Relaxed structures from a DFT study of a free-standing 1.01 nm diameter [100] nanowire of TaAs (I41md); 16 atoms per repeat

They can include metastable forms, forms that only their symmetry keeps from distorting, and reference structures, such as a clean host or a free molecule. Many lattices were held, and may come from another functional.

A wire (8 As and 8 Ta atoms), relaxed in PBEsol:
16
Lattice="3.4446 0 0 0 20.7 0 0 -10.35 17.9267" pbc="T F F"
Ta 0.104 3.483 5.974
As 1.825 5.497 6.153
As 1.826 1.578 6.31
Ta 0.102 7.594 6.841
As 1.824 9.636 6.789
Ta 0.103 1.975 8.232
Ta 0.104 5.104 8.184
Ta 0.101 9.375 8.83
As 1.824 7.173 8.897
As 1.826 3.571 9.282
As 0.105 0.5 10.391
Ta 1.823 8.691 10.896
Ta 1.824 5.441 11.037
Ta 1.827 2.179 11.292
As 0.102 7.139 12.015
As 0.103 3.864 12.289

A wire (8 As and 8 Ta atoms), relaxed in PBEsol:
16
Lattice="3.4446 0 0 0 20.7 0 0 -10.35 17.9267" pbc="T F F"
Ta 0 3.473 6.068
As 1.722 5.482 6.181
As 1.722 1.57 6.363
As 1.722 9.633 6.781
Ta 0 7.59 6.851
Ta 0 5.117 8.245
Ta 0 1.887 8.387
Ta 0 9.4 8.825
As 1.722 7.194 8.886
As 1.722 3.564 9.334
As 1.722 0.297 9.857
Ta 1.722 8.708 10.888
Ta 1.722 5.525 11.021
Ta 1.722 2.243 11.384
As 0 7.186 12.065
As 0 3.93 12.278

A wire (8 As and 8 Ta atoms), relaxed in r2SCAN:
16
Lattice="3.4446 0 0 0 20.7 0 0 -10.35 17.9267" pbc="T F F"
Ta 0.103 3.467 5.953
As 1.825 5.497 6.126
As 1.826 1.553 6.286
Ta 0.102 7.612 6.836
As 1.824 9.66 6.758
Ta 0.103 1.97 8.209
Ta 0.103 5.097 8.169
Ta 0.102 9.405 8.819
As 1.824 7.189 8.903
As 1.826 3.567 9.292
As 0.104 0.485 10.407
Ta 1.824 8.702 10.907
Ta 1.825 5.436 11.068
Ta 1.827 2.162 11.296
As 0.102 7.153 12.049
As 0.104 3.845 12.338
